Relaxed structures from a DFT study of O on N's site at the intrinsic stacking fault on (111) in GaN (F-43m)

They can include metastable forms and reference structures, such as a clean host or a free molecule. Learned potentials proposed many of the starting structures, and made any amorphous part.

A guest at one site (Ga96N95O, charge +1), relaxed in r2SCAN:
192
Lattice="9.543 -5.5097 0 0 11.0193 0 0 0 20.7713" pbc="T T T"
Ga 4.776 -2.758 0.004
Ga 7.946 -2.75 0.008
Ga 3.248 -0.038 0.029
Ga 6.368 0 0.004
Ga 9.541 0.007 0.004
Ga 1.591 2.833 0.029
Ga 4.778 2.76 0.008
Ga 7.948 2.751 0.004
Ga 3.183 5.517 0.004
Ga 6.356 5.509 0.004
Ga 9.476 5.472 0.029
Ga 1.591 8.258 0.008
N 4.769 -2.753 1.947
N 7.951 -2.753 1.949
N 0.009 0.006 1.943
N 3.172 0.006 1.943
N 6.36 0.003 1.947
N 1.591 2.745 1.943
N 4.773 2.757 1.949
N 7.956 2.757 1.947
N 0 5.507 1.947
N 3.181 5.507 1.947
N 6.365 5.513 1.947
N 1.591 8.264 1.949
Ga 6.36 -3.671 2.605
Ga 9.535 -3.668 2.609
Ga 4.777 -0.92 2.608
Ga 7.951 -0.916 2.605
Ga 3.189 1.842 2.609
Ga 6.364 1.839 2.605
Ga 1.591 4.598 2.608
Ga 4.774 4.594 2.605
Ga 7.948 4.589 2.608
Ga 0 7.345 2.605
Ga 3.181 7.345 2.605
Ga 1.591 10.093 2.609
N 6.361 -3.671 4.547
N 1.591 -0.917 4.546
N 4.769 -0.916 4.546
N 7.952 -0.917 4.547
N 0.001 1.837 4.546
N 3.181 1.837 4.546
N 6.363 1.838 4.547
N 1.591 4.589 4.546
N 4.773 4.593 4.547
N 7.955 4.594 4.546
N 0 7.346 4.547
N 3.181 7.346 4.547
Ga 7.951 -4.589 5.202
Ga 3.181 -1.837 5.202
Ga 6.362 -1.835 5.201
Ga 9.541 -1.835 5.202
Ga 1.591 0.919 5.201
Ga 4.773 0.921 5.202
Ga 7.953 0.919 5.202
Ga 3.183 3.675 5.202
Ga 6.363 3.674 5.201
Ga 1.591 6.428 5.201
Ga 4.772 6.429 5.202
Ga 0.001 9.182 5.202
N 7.953 -4.59 7.145
N 3.181 -1.836 7.145
N 6.361 -1.835 7.145
N 1.591 0.919 7.145
N 4.771 0.919 7.145
N 7.953 0.919 7.146
N 0 3.674 7.145
N 3.181 3.674 7.145
N 6.363 3.674 7.145
N 1.591 6.428 7.145
N 4.772 6.429 7.146
N 0.001 9.184 7.145
Ga 4.771 -2.754 7.797
Ga 7.952 -2.754 7.797
Ga 0 0.001 7.797
Ga 3.181 0.001 7.797
Ga 6.362 0.001 7.797
Ga 1.591 2.756 7.797
Ga 4.772 2.756 7.797
Ga 7.953 2.756 7.797
Ga 0 5.51 7.797
Ga 3.181 5.51 7.797
Ga 6.362 5.511 7.797
Ga 1.591 8.265 7.797
N 4.772 -2.754 9.743
N 7.953 -2.754 9.743
N 0 0.001 9.743
N 3.181 0.001 9.743
N 6.362 0.001 9.743
N 1.591 2.756 9.743
N 4.772 2.756 9.743
N 7.953 2.756 9.743
N 0 5.51 9.743
N 3.181 5.51 9.743
N 6.362 5.511 9.743
N 1.591 8.265 9.743
Ga 7.953 -4.59 10.387
Ga 3.181 -1.836 10.387
Ga 6.362 -1.836 10.387
Ga 1.591 0.919 10.388
Ga 4.772 0.919 10.387
Ga 7.953 0.919 10.387
Ga 0 3.674 10.387
Ga 3.181 3.674 10.387
Ga 6.362 3.674 10.387
Ga 1.591 6.429 10.387
Ga 4.772 6.429 10.387
Ga 0 9.184 10.387
N 7.953 -4.59 12.338
N 3.181 -1.835 12.338
N 6.362 -1.836 12.338
N 1.591 0.919 12.339
N 4.771 0.919 12.338
N 7.953 0.919 12.337
N 0 3.674 12.338
N 3.181 3.674 12.338
N 6.362 3.674 12.338
N 1.591 6.429 12.338
N 4.772 6.429 12.337
N 0 9.184 12.338
Ga 4.772 -2.754 12.976
Ga 7.952 -2.754 12.976
Ga 0 0.001 12.976
Ga 3.181 0.001 12.976
Ga 6.363 0.001 12.976
Ga 1.591 2.756 12.976
Ga 4.772 2.756 12.976
Ga 7.952 2.755 12.976
Ga 0 5.511 12.976
Ga 3.181 5.511 12.976
Ga 6.362 5.511 12.976
Ga 1.591 8.265 12.976
N 4.772 -2.754 14.931
N 7.953 -2.754 14.934
N 0 0.001 14.935
N 3.181 0.001 14.935
N 6.362 0.001 14.931
N 1.591 2.756 14.935
N 4.771 2.756 14.934
N 7.952 2.756 14.931
N 0 5.511 14.931
N 3.181 5.511 14.931
N 6.362 5.511 14.931
N 1.591 8.266 14.934
Ga 6.361 -3.673 15.57
Ga 9.54 -3.67 15.564
Ga 4.774 -0.919 15.569
Ga 7.953 -0.916 15.57
Ga 3.184 1.839 15.564
Ga 6.363 1.837 15.57
Ga 9.542 1.837 15.57
Ga 1.591 4.595 15.569
Ga 4.771 4.594 15.57
Ga 7.95 4.591 15.569
Ga 3.182 7.347 15.57
Ga 1.591 10.099 15.564
N 6.363 -3.673 17.527
N 1.591 -0.916 17.539
N 4.773 -0.918 17.527
N 7.954 -0.918 17.527
N 0.002 1.837 17.539
N 3.18 1.837 17.539
N 6.361 1.837 17.527
N 1.591 4.594 17.527
N 4.77 4.592 17.527
N 7.951 4.592 17.527
N 0 7.349 17.527
N 3.181 7.349 17.527
Ga 1.591 0.919 18.087
Ga 3.189 -1.839 18.165
Ga 6.364 -1.837 18.169
Ga 4.779 0.915 18.165
Ga 7.953 0.919 18.167
Ga 0 3.683 18.165
Ga 3.181 3.683 18.165
Ga 6.36 3.673 18.169
Ga 9.536 3.67 18.165
Ga 1.591 6.431 18.169
Ga 4.772 6.429 18.167
Ga 7.945 6.424 18.165
N 7.963 -4.586 20.12
N 3.172 -1.829 20.12
N 6.361 -1.835 20.122
O 1.591 0.919 20.126
N 4.762 0.924 20.12
N 7.953 0.919 20.12
N 0.001 3.663 20.12
N 3.18 3.663 20.12
N 6.363 3.675 20.122
N 1.591 6.428 20.122
N 4.772 6.429 20.12
N 0.009 9.19 20.12
